Relaxed structures from a DFT study of Al on Ga's site at the intrinsic stacking fault on (111) in GaN (F-43m)

They can include metastable forms and reference structures, such as a clean host or a free molecule. Learned potentials proposed many of the starting structures, and made any amorphous part.

A guest at one site (AlGa95N96), relaxed in r2SCAN:
192
Lattice="9.543 -5.5097 0 0 11.0193 0 0 0 20.7713" pbc="T T T"
Ga 4.772 -2.755 0.001
Ga 7.952 -2.755 0
Ga 0 0 0
Ga 3.181 0 0
Ga 6.362 0 0.001
Ga 1.591 2.755 0
Ga 4.772 2.755 0
Ga 7.953 2.755 0.001
Ga 0 5.509 0.001
Ga 3.181 5.509 0.001
Ga 6.362 5.51 0.001
Ga 1.591 8.264 0
N 4.772 -2.755 1.952
N 7.953 -2.755 1.951
N 0 0 1.951
N 3.181 0 1.951
N 6.362 0 1.952
N 1.591 2.755 1.951
N 4.772 2.755 1.951
N 7.953 2.755 1.952
N 0 5.51 1.952
N 3.181 5.51 1.952
N 6.362 5.509 1.952
N 1.591 8.264 1.951
Ga 6.363 -3.673 2.599
Ga 1.591 -0.919 2.599
Ga 4.772 -0.918 2.599
Ga 7.953 -0.918 2.599
Ga 0 1.837 2.599
Ga 3.181 1.837 2.599
Ga 6.362 1.836 2.599
Ga 1.591 4.591 2.599
Ga 4.771 4.591 2.599
Ga 7.953 4.591 2.599
Ga 0 7.346 2.599
Ga 3.181 7.346 2.599
N 1.591 -0.919 4.549
N 4.772 -0.918 4.549
N 0 1.837 4.549
N 3.181 1.837 4.549
N 1.591 4.591 4.549
N 7.953 4.591 4.549
N 6.363 -3.674 4.55
N 7.954 -0.919 4.55
N 6.361 1.836 4.55
N 4.771 4.591 4.55
N 0 7.347 4.55
N 3.181 7.347 4.55
Ga 7.954 -4.592 5.198
Ga 3.181 -1.835 5.198
Ga 6.363 -1.837 5.196
Ga 1.591 0.918 5.195
Ga 4.77 0.918 5.198
Ga 7.953 0.918 5.197
Ga 0.002 3.672 5.198
Ga 3.18 3.672 5.198
Ga 6.362 3.673 5.196
Ga 1.591 6.428 5.196
Ga 4.772 6.428 5.197
Ga 0 9.184 5.198
N 7.956 -4.593 7.149
N 3.181 -1.834 7.149
N 6.362 -1.837 7.146
N 1.591 0.918 7.142
N 4.769 0.917 7.149
N 7.953 0.918 7.147
N 0.003 3.671 7.149
N 3.179 3.671 7.149
N 6.362 3.673 7.146
N 1.591 6.428 7.146
N 4.772 6.428 7.147
N 0.001 9.186 7.149
Ga 4.771 -2.754 7.795
Ga 7.952 -2.755 7.795
Ga 0.004 0.002 7.803
Ga 3.177 0.002 7.803
Ga 6.361 0 7.795
Ga 1.591 2.75 7.804
Ga 4.772 2.755 7.795
Ga 7.953 2.756 7.795
Ga 0.001 5.509 7.795
Ga 3.181 5.509 7.795
Ga 6.363 5.51 7.795
Ga 1.591 8.264 7.795
N 4.767 -2.751 9.742
N 7.952 -2.754 9.741
N 6.357 0.002 9.743
N 4.773 2.756 9.741
N 7.957 2.759 9.743
N 0.002 5.504 9.742
N 3.18 5.504 9.742
N 6.368 5.511 9.743
N 1.591 8.263 9.741
N 0.04 0.023 9.757
N 3.142 0.023 9.758
N 1.591 2.709 9.758
Ga 7.963 -4.592 10.387
Ga 3.177 -1.828 10.387
Ga 6.362 -1.836 10.388
Al 1.591 0.918 10.381
Ga 4.762 0.918 10.387
Ga 7.953 0.918 10.388
Ga 0.005 3.665 10.387
Ga 3.176 3.665 10.387
Ga 6.363 3.673 10.389
Ga 1.591 6.427 10.388
Ga 4.772 6.428 10.388
Ga 0.005 9.191 10.387
N 7.954 -4.591 12.335
N 3.18 -1.836 12.335
N 6.361 -1.836 12.336
N 1.591 0.918 12.28
N 4.771 0.919 12.335
N 7.953 0.918 12.335
N 0 3.672 12.335
N 3.181 3.672 12.335
N 6.363 3.673 12.336
N 1.591 6.427 12.336
N 4.772 6.428 12.335
N 0.001 9.183 12.335
Ga 4.77 -2.754 12.979
Ga 7.952 -2.755 12.98
Ga 0.008 0.004 12.969
Ga 3.174 0.004 12.969
Ga 6.361 0.001 12.979
Ga 1.591 2.746 12.969
Ga 4.772 2.755 12.98
Ga 7.954 2.755 12.979
Ga 0 5.508 12.979
Ga 3.181 5.508 12.979
Ga 6.363 5.51 12.979
Ga 1.591 8.264 12.98
N 4.771 -2.755 14.929
N 7.952 -2.755 14.93
N 0.003 0.002 14.921
N 3.178 0.002 14.921
N 6.362 0.001 14.929
N 1.591 2.751 14.921
N 4.772 2.755 14.93
N 7.954 2.755 14.929
N 0 5.509 14.929
N 3.182 5.509 14.929
N 6.363 5.51 14.929
N 1.591 8.264 14.93
Ga 6.362 -3.673 15.577
Ga 1.591 -0.918 15.574
Ga 4.769 -0.917 15.573
Ga 7.952 -0.918 15.577
Ga 0.001 1.836 15.574
Ga 3.181 1.836 15.574
Ga 6.363 1.837 15.577
Ga 1.591 4.588 15.573
Ga 4.773 4.591 15.577
Ga 7.955 4.593 15.573
Ga 0.001 7.345 15.577
Ga 3.181 7.345 15.577
N 6.362 -3.673 17.527
N 1.591 -0.918 17.525
N 4.77 -0.918 17.524
N 7.952 -0.918 17.527
N 0 1.836 17.525
N 3.181 1.836 17.525
N 6.363 1.837 17.527
N 1.591 4.59 17.524
N 4.772 4.591 17.527
N 7.954 4.592 17.524
N 0 7.346 17.527
N 3.181 7.346 17.527
Ga 7.953 -4.591 18.174
Ga 3.181 -1.837 18.174
Ga 6.361 -1.836 18.174
Ga 1.591 0.918 18.173
Ga 4.772 0.918 18.174
Ga 7.953 0.918 18.175
Ga 0 3.673 18.174
Ga 3.181 3.673 18.174
Ga 6.363 3.674 18.174
Ga 1.591 6.426 18.174
Ga 4.772 6.428 18.175
Ga 0.001 9.183 18.174
N 7.953 -4.591 20.124
N 3.181 -1.837 20.124
N 6.362 -1.836 20.124
N 1.591 0.918 20.124
N 4.772 0.918 20.124
N 7.953 0.918 20.125
N 0 3.673 20.124
N 3.181 3.673 20.124
N 6.363 3.673 20.124
N 1.591 6.427 20.124
N 4.772 6.428 20.125
N 0 9.183 20.124

A guest at one site (AlGa95N96), relaxed in r2SCAN:
192
Lattice="9.543 -5.5097 0 0 11.0193 0 0 0 20.7713" pbc="T T T"
Ga 4.773 -2.755 0.002
Ga 7.953 -2.755 0.002
Ga 0 0 0.002
Ga 3.181 0 0.002
Ga 6.362 0 0.001
Ga 1.591 2.755 0.002
Ga 4.771 2.754 0.002
Ga 7.953 2.755 0.002
Ga 0 5.51 0.002
Ga 3.181 5.51 0.001
Ga 6.362 5.509 0.002
Ga 1.591 8.264 0.002
N 4.774 -2.756 1.953
N 7.953 -2.755 1.953
N 0 0 1.953
N 3.181 -0.001 1.953
N 6.362 0 1.951
N 1.591 2.755 1.953
N 4.77 2.754 1.953
N 7.953 2.755 1.953
N 0 5.512 1.953
N 3.181 5.51 1.951
N 6.362 5.509 1.953
N 1.591 8.265 1.953
Ga 6.365 -3.675 2.603
Ga 1.591 -0.918 2.601
Ga 4.773 -0.919 2.599
Ga 7.953 -0.917 2.599
Ga 0 1.836 2.601
Ga 3.179 1.835 2.603
Ga 6.362 1.836 2.599
Ga 1.591 4.592 2.599
Ga 4.771 4.591 2.599
Ga 7.953 4.591 2.601
Ga 0 7.349 2.603
Ga 3.182 7.346 2.599
N 4.774 -0.92 4.549
N 7.953 -0.916 4.549
N 6.36 1.836 4.549
N 1.591 4.593 4.549
N 4.77 4.59 4.549
N 3.183 7.345 4.549
N 6.368 -3.676 4.555
N 1.592 -0.919 4.55
N 0 1.837 4.55
N 3.176 1.833 4.555
N 7.952 4.591 4.55
N 0 7.352 4.555
Ga 7.958 -4.594 5.207
Ga 3.183 -1.837 5.195
Ga 6.365 -1.837 5.197
Ga 1.586 0.915 5.207
Ga 4.77 0.917 5.197
Ga 7.953 0.92 5.197
Ga 0 3.675 5.195
Ga 3.179 3.672 5.197
Ga 6.361 3.672 5.195
Ga 1.591 6.43 5.197
Ga 4.774 6.426 5.197
Ga 0 9.189 5.207
N 3.183 -1.837 7.144
N 6.368 -1.841 7.146
N 4.766 0.916 7.146
N 7.954 0.925 7.146
N 0 3.674 7.144
N 3.176 3.669 7.146
N 6.361 3.672 7.144
N 1.59 6.434 7.146
N 4.778 6.425 7.146
N 7.995 -4.616 7.163
N 1.549 0.894 7.163
N 0 9.231 7.163
Ga 4.773 -2.756 7.793
Ga 7.958 -2.764 7.793
Al 0 0 7.796
Ga 3.171 0 7.793
Ga 6.362 0 7.794
Ga 1.586 2.746 7.793
Ga 4.771 2.754 7.793
Ga 7.958 2.764 7.793
Ga 0 5.511 7.793
Ga 3.181 5.51 7.794
Ga 6.373 5.509 7.793
Ga 1.586 8.274 7.793
N 4.773 -2.755 9.741
N 7.954 -2.755 9.741
N 0 0 9.691
N 3.181 0 9.741
N 6.362 0 9.741
N 1.59 2.754 9.741
N 4.771 2.754 9.741
N 7.953 2.756 9.741
N 0 5.51 9.741
N 3.181 5.51 9.741
N 6.363 5.509 9.741
N 1.591 8.265 9.741
Ga 7.96 -4.595 10.379
Ga 3.182 -1.837 10.386
Ga 6.363 -1.837 10.386
Ga 1.584 0.914 10.379
Ga 4.771 0.918 10.386
Ga 7.953 0.919 10.386
Ga 0 3.674 10.386
Ga 3.18 3.672 10.386
Ga 6.362 3.673 10.386
Ga 1.591 6.429 10.386
Ga 4.773 6.427 10.386
Ga 0 9.19 10.379
N 7.956 -4.593 12.329
N 3.182 -1.837 12.334
N 6.363 -1.837 12.335
N 1.588 0.917 12.329
N 4.771 0.918 12.335
N 7.953 0.918 12.335
N 0 3.673 12.334
N 3.181 3.673 12.335
N 6.362 3.673 12.334
N 1.591 6.428 12.335
N 4.772 6.428 12.335
N 0 9.186 12.329
Ga 4.772 -2.755 12.98
Ga 7.953 -2.756 12.977
Ga 0 0 12.98
Ga 3.18 0 12.977
Ga 6.362 0 12.979
Ga 1.59 2.753 12.977
Ga 4.772 2.755 12.98
Ga 7.954 2.756 12.977
Ga 0 5.51 12.98
Ga 3.181 5.509 12.979
Ga 6.364 5.51 12.977
Ga 1.59 8.265 12.977
N 4.772 -2.755 14.93
N 7.953 -2.756 14.928
N 0 0 14.93
N 3.181 0 14.928
N 6.362 0 14.93
N 1.591 2.754 14.928
N 4.772 2.755 14.93
N 7.953 2.755 14.928
N 0 5.509 14.93
N 3.181 5.509 14.93
N 6.363 5.51 14.928
N 1.59 8.265 14.928
Ga 6.362 -3.673 15.577
Ga 1.591 -0.918 15.577
Ga 4.771 -0.918 15.577
Ga 7.953 -0.919 15.577
Ga 0 1.836 15.577
Ga 3.181 1.836 15.577
Ga 6.363 1.837 15.577
Ga 1.591 4.591 15.577
Ga 4.772 4.592 15.577
Ga 7.953 4.591 15.577
Ga 0 7.346 15.577
Ga 3.181 7.346 15.577
N 6.362 -3.673 17.527
N 1.591 -0.918 17.528
N 4.772 -0.918 17.527
N 7.953 -0.919 17.527
N 0 1.836 17.528
N 3.181 1.836 17.527
N 6.363 1.837 17.527
N 1.591 4.591 17.527
N 4.772 4.591 17.527
N 7.953 4.591 17.528
N 0 7.346 17.527
N 3.181 7.346 17.527
Ga 7.953 -4.592 18.175
Ga 3.182 -1.837 18.176
Ga 6.362 -1.837 18.175
Ga 1.591 0.918 18.175
Ga 4.772 0.918 18.175
Ga 7.953 0.918 18.175
Ga 0 3.673 18.176
Ga 3.181 3.673 18.175
Ga 6.362 3.673 18.176
Ga 1.591 6.428 18.175
Ga 4.772 6.428 18.175
Ga 0 9.183 18.175
N 7.953 -4.592 20.126
N 3.182 -1.837 20.126
N 6.363 -1.837 20.125
N 1.591 0.918 20.126
N 4.772 0.918 20.125
N 7.953 0.918 20.125
N 0 3.673 20.126
N 3.181 3.673 20.125
N 6.362 3.673 20.126
N 1.591 6.428 20.125
N 4.772 6.428 20.125
N 0 9.183 20.126

A guest at one site (AlGa95N96), relaxed in r2SCAN:
192
Lattice="9.543 -5.5097 0 0 11.0193 0 0 0 20.7713" pbc="T T T"
Ga 4.771 -2.754 0
Ga 7.953 -2.755 -0.001
Ga 0.001 0 -0.001
Ga 3.181 0 -0.001
Ga 6.363 0 0.001
Ga 1.591 2.754 -0.001
Ga 4.773 2.755 0
Ga 7.954 2.754 -0.001
Ga 0.001 5.508 0
Ga 3.182 5.509 0.001
Ga 6.363 5.51 -0.001
Ga 1.591 8.264 -0.001
N 7.953 -2.755 1.95
N 0.001 0 1.949
N 3.182 0 1.95
N 1.591 2.754 1.95
N 7.953 2.755 1.95
N 6.363 5.51 1.95
N 1.591 8.264 1.95
N 4.771 -2.755 1.95
N 6.363 0 1.951
N 4.773 2.755 1.95
N 0.001 5.509 1.95
N 3.182 5.509 1.951
Ga 6.362 -3.673 2.598
Ga 1.591 -0.919 2.598
Ga 4.772 -0.918 2.599
Ga 7.953 -0.919 2.599
Ga 0.001 1.836 2.598
Ga 3.182 1.837 2.598
Ga 6.363 1.836 2.599
Ga 1.591 4.591 2.599
Ga 4.772 4.591 2.599
Ga 7.953 4.591 2.598
Ga 0.001 7.345 2.598
Ga 3.181 7.346 2.599
N 6.362 -3.673 4.548
N 1.591 -0.919 4.548
N 4.772 -0.919 4.549
N 7.953 -0.919 4.549
N 0.001 1.836 4.548
N 3.182 1.836 4.548
N 6.363 1.836 4.549
N 1.591 4.591 4.549
N 4.772 4.591 4.549
N 7.953 4.591 4.548
N 0.001 7.346 4.548
N 3.182 7.346 4.549
Ga 7.953 -4.592 5.195
Ga 3.181 -1.837 5.197
Ga 6.363 -1.837 5.197
Ga 1.591 0.918 5.195
Ga 4.772 0.918 5.197
Ga 7.953 0.918 5.197
Ga 0.001 3.672 5.197
Ga 3.181 3.673 5.197
Ga 6.363 3.673 5.197
Ga 1.591 6.428 5.197
Ga 4.772 6.428 5.197
Ga 0.001 9.182 5.195
N 7.953 -4.592 7.145
N 3.181 -1.836 7.147
N 6.363 -1.837 7.147
N 1.591 0.918 7.145
N 4.772 0.918 7.147
N 7.953 0.919 7.147
N 0.001 3.672 7.147
N 3.181 3.673 7.147
N 6.363 3.673 7.147
N 1.591 6.428 7.147
N 4.773 6.427 7.147
N 0.001 9.182 7.145
Ga 4.772 -2.755 7.795
Ga 7.953 -2.757 7.797
Ga 0.001 0 7.793
Ga 3.18 0 7.797
Ga 6.363 0 7.795
Ga 1.591 2.753 7.797
Ga 4.772 2.755 7.795
Ga 7.955 2.756 7.797
Ga 0.001 5.509 7.795
Ga 3.182 5.509 7.795
Ga 6.364 5.51 7.797
Ga 1.59 8.265 7.797
N 4.772 -2.755 9.743
N 7.953 -2.758 9.746
N 0.001 0 9.738
N 3.179 0.001 9.746
N 6.363 0 9.744
N 1.591 2.752 9.746
N 4.772 2.755 9.743
N 7.956 2.756 9.746
N 0.001 5.509 9.743
N 3.182 5.509 9.744
N 6.366 5.511 9.746
N 1.589 8.266 9.746
Ga 7.957 -4.594 10.398
Ga 3.182 -1.837 10.39
Ga 6.363 -1.838 10.389
Ga 1.587 0.916 10.398
Ga 4.771 0.918 10.389
Ga 7.954 0.919 10.389
Ga 0.001 3.673 10.39
Ga 3.181 3.672 10.389
Ga 6.363 3.673 10.39
Ga 1.591 6.428 10.389
Ga 4.773 6.428 10.389
Ga 0.001 9.187 10.398
N 3.182 -1.837 12.337
N 6.367 -1.841 12.337
N 4.767 0.916 12.337
N 7.954 0.924 12.337
N 0.001 3.673 12.337
N 3.177 3.669 12.337
N 6.362 3.673 12.337
N 1.59 6.433 12.337
N 4.778 6.426 12.337
N 7.993 -4.615 12.352
N 1.551 0.895 12.352
N 0.001 9.229 12.352
Ga 4.772 -2.755 12.982
Ga 7.957 -2.765 12.98
Al 0.001 0 12.974
Ga 3.171 0.001 12.98
Ga 6.363 0 12.981
Ga 1.587 2.745 12.98
Ga 4.772 2.754 12.982
Ga 7.959 2.763 12.98
Ga 0.001 5.51 12.982
Ga 3.182 5.509 12.981
Ga 6.373 5.511 12.98
Ga 1.585 8.272 12.98
N 4.771 -2.755 14.931
N 7.952 -2.756 14.93
N 0.001 0 14.874
N 3.181 0.001 14.93
N 6.363 0 14.93
N 1.592 2.753 14.93
N 4.773 2.755 14.931
N 7.954 2.755 14.93
N 0.001 5.508 14.931
N 3.182 5.509 14.93
N 6.363 5.511 14.93
N 1.59 8.264 14.93
Ga 6.362 -3.673 15.578
Ga 1.584 -0.914 15.566
Ga 4.771 -0.917 15.577
Ga 7.953 -0.92 15.577
Ga 0.001 1.828 15.566
Ga 3.183 1.837 15.578
Ga 6.364 1.837 15.577
Ga 1.591 4.589 15.577
Ga 4.773 4.592 15.577
Ga 7.96 4.595 15.566
Ga 0.001 7.345 15.578
Ga 3.18 7.347 15.577
N 6.362 -3.673 17.527
N 1.588 -0.917 17.518
N 4.771 -0.918 17.527
N 7.953 -0.92 17.527
N 0.001 1.833 17.518
N 3.182 1.837 17.527
N 6.364 1.836 17.527
N 1.591 4.59 17.527
N 4.773 4.592 17.527
N 7.956 4.593 17.518
N 0.001 7.345 17.527
N 3.181 7.346 17.527
Ga 7.953 -4.592 18.171
Ga 3.179 -1.835 18.17
Ga 6.362 -1.836 18.174
Ga 1.591 0.918 18.171
Ga 4.773 0.919 18.174
Ga 7.953 0.917 18.174
Ga 0.001 3.67 18.17
Ga 3.183 3.673 18.174
Ga 6.365 3.674 18.17
Ga 1.591 6.427 18.174
Ga 4.771 6.428 18.174
Ga 0.001 9.183 18.171
N 7.953 -4.592 20.122
N 3.18 -1.836 20.121
N 6.362 -1.837 20.124
N 1.591 0.918 20.122
N 4.773 0.918 20.124
N 7.953 0.917 20.124
N 0.001 3.671 20.121
N 3.182 3.673 20.124
N 6.364 3.674 20.121
N 1.591 6.427 20.124
N 4.772 6.428 20.124
N 0.001 9.183 20.122

A guest at one site (AlGa95N96), relaxed in r2SCAN:
192
Lattice="9.543 -5.5097 0 0 11.0193 0 0 0 20.7713" pbc="T T T"
Ga 4.773 -2.755 0.002
Ga 7.955 -2.756 0.006
Ga 0 0.001 0.004
Ga 3.181 0.001 0.004
Ga 6.363 0 0.002
Ga 1.591 2.755 0.004
Ga 4.769 2.754 0.006
Ga 7.952 2.755 0.002
Ga 0 5.511 0.002
Ga 3.181 5.511 0.002
Ga 6.361 5.51 0.002
Ga 1.591 8.268 0.006
N 4.774 -2.755 1.952
N 7.958 -2.757 1.958
N 0 0 1.953
N 3.182 0 1.953
N 6.364 -0.001 1.952
N 1.591 2.756 1.953
N 4.766 2.752 1.958
N 7.951 2.755 1.952
N 0 5.512 1.952
N 3.181 5.512 1.952
N 6.361 5.509 1.952
N 1.591 8.271 1.958
Ga 6.364 -3.674 2.6
Ga 1.591 -0.912 2.61
Ga 4.773 -0.918 2.599
Ga 7.955 -0.918 2.6
Ga 0.005 1.834 2.61
Ga 3.176 1.834 2.61
Ga 6.36 1.836 2.6
Ga 1.591 4.593 2.599
Ga 4.77 4.591 2.6
Ga 7.951 4.591 2.599
Ga 0 7.349 2.6
Ga 3.182 7.349 2.6
N 6.368 -3.675 4.549
N 4.773 -0.918 4.548
N 7.958 -0.922 4.549
N 6.356 1.835 4.549
N 1.591 4.593 4.548
N 4.767 4.588 4.549
N 7.952 4.592 4.548
N 0.001 7.353 4.549
N 3.18 7.353 4.549
N 1.591 -0.869 4.566
N 0.042 1.813 4.566
N 3.139 1.813 4.566
Ga 7.964 -4.59 5.195
Ga 3.175 -1.827 5.195
Ga 6.363 -1.836 5.195
Al 1.591 0.919 5.197
Ga 4.761 0.919 5.195
Ga 7.953 0.919 5.195
Ga 0.005 3.664 5.195
Ga 3.176 3.664 5.195
Ga 6.361 3.673 5.195
Ga 1.591 6.429 5.195
Ga 4.772 6.429 5.195
Ga 0.006 9.193 5.195
N 7.953 -4.59 7.144
N 3.18 -1.836 7.144
N 6.362 -1.836 7.144
N 1.591 0.919 7.093
N 4.771 0.92 7.144
N 7.953 0.919 7.144
N 0 3.673 7.144
N 3.181 3.673 7.144
N 6.363 3.674 7.144
N 1.591 6.428 7.144
N 4.772 6.429 7.144
N 0.001 9.184 7.144
Ga 4.771 -2.754 7.792
Ga 7.952 -2.754 7.793
Ga 0.007 0.004 7.784
Ga 3.175 0.004 7.784
Ga 6.361 0.001 7.792
Ga 1.591 2.748 7.785
Ga 4.773 2.756 7.793
Ga 7.954 2.756 7.792
Ga 0 5.509 7.792
Ga 3.181 5.509 7.792
Ga 6.363 5.511 7.792
Ga 1.591 8.264 7.793
N 4.771 -2.754 9.74
N 7.952 -2.754 9.74
N 0.003 0.002 9.734
N 3.178 0.002 9.734
N 6.362 0.001 9.74
N 1.591 2.752 9.734
N 4.772 2.756 9.74
N 7.953 2.756 9.74
N 0 5.51 9.74
N 3.181 5.51 9.74
N 6.363 5.51 9.74
N 1.591 8.265 9.74
Ga 7.954 -4.591 10.384
Ga 3.181 -1.835 10.384
Ga 6.362 -1.836 10.387
Ga 1.591 0.919 10.387
Ga 4.77 0.919 10.384
Ga 7.953 0.919 10.387
Ga 0.001 3.673 10.384
Ga 3.18 3.673 10.384
Ga 6.362 3.674 10.387
Ga 1.591 6.428 10.387
Ga 4.772 6.429 10.387
Ga 0.001 9.185 10.384
N 7.953 -4.591 12.333
N 3.181 -1.835 12.334
N 6.362 -1.836 12.335
N 1.591 0.919 12.335
N 4.771 0.918 12.333
N 7.953 0.919 12.335
N 0.001 3.673 12.333
N 3.18 3.673 12.333
N 6.362 3.674 12.335
N 1.591 6.429 12.335
N 4.772 6.428 12.335
N 0 9.184 12.333
Ga 4.771 -2.754 12.98
Ga 7.953 -2.755 12.979
Ga 0 0.001 12.98
Ga 3.181 0.001 12.98
Ga 6.362 0.001 12.98
Ga 1.591 2.755 12.98
Ga 4.771 2.755 12.979
Ga 7.953 2.756 12.98
Ga 0 5.51 12.98
Ga 3.181 5.51 12.98
Ga 6.362 5.51 12.98
Ga 1.591 8.266 12.979
N 4.771 -2.754 14.93
N 7.953 -2.754 14.93
N 0 0.001 14.931
N 3.181 0.001 14.931
N 6.362 0.001 14.93
N 1.591 2.755 14.931
N 4.771 2.755 14.93
N 7.953 2.756 14.93
N 0 5.51 14.93
N 3.181 5.51 14.93
N 6.362 5.51 14.93
N 1.591 8.265 14.93
Ga 6.362 -3.672 15.578
Ga 1.591 -0.918 15.579
Ga 4.772 -0.918 15.579
Ga 7.953 -0.918 15.578
Ga 0 1.837 15.579
Ga 3.181 1.837 15.579
Ga 6.362 1.837 15.578
Ga 1.591 4.592 15.579
Ga 4.772 4.592 15.578
Ga 7.952 4.592 15.579
Ga 0 7.347 15.578
Ga 3.181 7.347 15.578
N 6.362 -3.673 17.528
N 1.591 -0.918 17.529
N 4.772 -0.918 17.529
N 7.953 -0.918 17.528
N 0 1.837 17.529
N 3.181 1.837 17.529
N 6.362 1.837 17.528
N 1.591 4.592 17.529
N 4.771 4.592 17.528
N 7.952 4.592 17.529
N 0 7.347 17.528
N 3.181 7.347 17.528
Ga 7.953 -4.591 18.177
Ga 3.181 -1.836 18.177
Ga 6.363 -1.836 18.177
Ga 1.591 0.919 18.177
Ga 4.772 0.919 18.177
Ga 7.953 0.919 18.175
Ga 0 3.674 18.177
Ga 3.181 3.674 18.177
Ga 6.361 3.673 18.177
Ga 1.591 6.429 18.177
Ga 4.772 6.429 18.175
Ga 0 9.183 18.177
N 7.953 -4.591 20.127
N 3.182 -1.836 20.127
N 6.364 -1.837 20.127
N 1.591 0.919 20.127
N 4.772 0.918 20.127
N 7.953 0.919 20.125
N 0.001 3.674 20.127
N 3.181 3.674 20.127
N 6.36 3.673 20.127
N 1.591 6.431 20.127
N 4.772 6.429 20.125
N 0 9.184 20.127

A guest at one site (AlGa95N96), relaxed in r2SCAN:
192
Lattice="9.543 -5.5097 0 0 11.0193 0 0 0 20.7713" pbc="T T T"
Ga 4.771 -2.754 -0.001
Ga 7.952 -2.754 0.001
Ga 6.361 0.001 -0.001
Ga 4.773 2.756 0.001
Ga 7.954 2.756 -0.001
Ga 0 5.508 -0.001
Ga 3.182 5.508 -0.001
Ga 6.364 5.511 -0.001
Ga 1.591 8.264 0.001
N 4.771 -2.754 1.949
N 0.003 0.002 1.942
N 3.179 0.002 1.942
N 6.362 0.001 1.949
N 1.591 2.752 1.942
N 7.954 2.755 1.949
N 0 5.509 1.949
N 3.182 5.509 1.949
N 6.363 5.511 1.949
N 7.952 -2.754 1.95
N 4.773 2.755 1.95
N 1.591 8.264 1.95
Ga 6.362 -3.672 2.597
Ga 1.591 -0.918 2.595
Ga 4.77 -0.917 2.594
Ga 7.952 -0.918 2.597
Ga 0.001 1.837 2.595
Ga 3.181 1.837 2.595
Ga 6.363 1.837 2.597
Ga 1.591 4.589 2.594
Ga 4.773 4.592 2.597
Ga 7.955 4.593 2.594
Ga 0.001 7.346 2.597
Ga 3.181 7.346 2.597
N 6.362 -3.673 4.547
N 1.591 -0.918 4.545
N 4.771 -0.917 4.545
N 7.953 -0.918 4.547
N 0.001 1.837 4.545
N 3.181 1.837 4.545
N 6.363 1.837 4.547
N 1.591 4.59 4.545
N 4.772 4.592 4.547
N 7.954 4.592 4.545
N 0.001 7.346 4.547
N 3.181 7.346 4.547
Ga 7.953 -4.591 5.194
Ga 3.181 -1.836 5.194
Ga 6.362 -1.836 5.194
Ga 1.591 0.919 5.193
Ga 4.772 0.919 5.194
Ga 7.953 0.919 5.195
Ga 0 3.673 5.194
Ga 3.182 3.673 5.194
Ga 6.364 3.674 5.194
Ga 1.591 6.427 5.194
Ga 4.772 6.428 5.195
Ga 0.001 9.183 5.194
N 7.953 -4.591 7.144
N 3.181 -1.836 7.144
N 6.362 -1.836 7.144
N 1.591 0.919 7.143
N 4.772 0.919 7.144
N 7.953 0.919 7.145
N 0.001 3.673 7.144
N 3.181 3.673 7.144
N 6.363 3.674 7.144
N 1.591 6.428 7.144
N 4.772 6.428 7.145
N 0.001 9.183 7.144
Ga 4.772 -2.754 7.794
Ga 7.953 -2.754 7.793
Ga 0.001 0 7.793
Ga 3.181 0 7.793
Ga 6.362 0 7.794
Ga 1.591 2.755 7.793
Ga 4.772 2.755 7.793
Ga 7.953 2.755 7.794
Ga 0.001 5.51 7.794
Ga 3.181 5.51 7.794
Ga 6.363 5.51 7.793
Ga 1.591 8.265 7.793
N 4.772 -2.754 9.742
N 7.953 -2.755 9.741
N 0.001 0 9.741
N 3.181 0 9.741
N 6.362 0 9.742
N 1.591 2.755 9.741
N 4.772 2.755 9.741
N 7.953 2.755 9.742
N 0.001 5.51 9.742
N 3.181 5.51 9.742
N 6.363 5.51 9.742
N 1.591 8.265 9.741
Ga 7.953 -4.591 10.389
Ga 3.181 -1.836 10.389
Ga 6.363 -1.837 10.389
Ga 1.591 0.919 10.389
Ga 4.772 0.919 10.389
Ga 7.953 0.919 10.388
Ga 0.001 3.673 10.389
Ga 3.181 3.673 10.389
Ga 6.362 3.673 10.389
Ga 1.591 6.429 10.389
Ga 4.772 6.428 10.388
Ga 0.001 9.183 10.389
N 7.953 -4.592 12.337
N 3.182 -1.836 12.337
N 6.364 -1.837 12.338
N 1.591 0.919 12.337
N 4.772 0.918 12.337
N 7.953 0.919 12.336
N 0.001 3.674 12.337
N 3.181 3.674 12.337
N 6.36 3.672 12.338
N 1.591 6.43 12.338
N 4.772 6.428 12.336
N 0 9.183 12.337
Ga 4.773 -2.755 12.981
Ga 7.955 -2.756 12.985
Ga 0.001 0 12.983
Ga 3.181 0 12.983
Ga 6.363 0 12.981
Ga 1.591 2.755 12.983
Ga 4.77 2.754 12.985
Ga 7.952 2.755 12.981
Ga 0.001 5.511 12.981
Ga 3.181 5.511 12.981
Ga 6.362 5.509 12.981
Ga 1.591 8.267 12.985
N 4.774 -2.755 14.931
N 7.958 -2.758 14.937
N 0 0 14.932
N 3.182 0 14.932
N 6.364 -0.001 14.931
N 1.591 2.756 14.932
N 4.767 2.752 14.937
N 7.951 2.754 14.931
N 0.001 5.512 14.931
N 3.181 5.512 14.931
N 6.361 5.509 14.931
N 1.591 8.271 14.937
Ga 6.364 -3.674 15.579
Ga 1.591 -0.912 15.589
Ga 4.773 -0.919 15.578
Ga 7.955 -0.919 15.579
Ga 0.006 1.834 15.589
Ga 3.176 1.834 15.589
Ga 6.361 1.835 15.579
Ga 1.591 4.593 15.578
Ga 4.77 4.591 15.579
Ga 7.952 4.591 15.578
Ga 0 7.349 15.579
Ga 3.182 7.349 15.579
N 6.368 -3.675 17.529
N 1.591 -0.87 17.545
N 4.773 -0.918 17.527
N 7.958 -0.922 17.529
N 0.042 1.813 17.545
N 3.14 1.813 17.545
N 6.357 1.835 17.529
N 1.591 4.592 17.527
N 4.767 4.588 17.529
N 7.952 4.591 17.527
N 0.001 7.353 17.529
N 3.18 7.353 17.529
Ga 7.964 -4.59 18.174
Ga 3.175 -1.827 18.174
Ga 6.363 -1.837 18.175
Al 1.591 0.919 18.175
Ga 4.761 0.919 18.174
Ga 7.953 0.919 18.175
Ga 0.005 3.664 18.174
Ga 3.177 3.664 18.174
Ga 6.362 3.673 18.175
Ga 1.591 6.429 18.175
Ga 4.772 6.428 18.175
Ga 0.007 9.192 18.174
N 7.954 -4.59 20.124
N 3.18 -1.836 20.124
N 6.362 -1.836 20.124
N 1.591 0.919 20.072
N 4.771 0.919 20.124
N 7.953 0.919 20.124
N 0 3.672 20.124
N 3.182 3.672 20.124
N 6.363 3.674 20.124
N 1.591 6.427 20.124
N 4.772 6.428 20.124
N 0.002 9.183 20.124
Ga 0.007 0.004 20.762
Ga 3.175 0.004 20.762
Ga 1.591 2.747 20.762
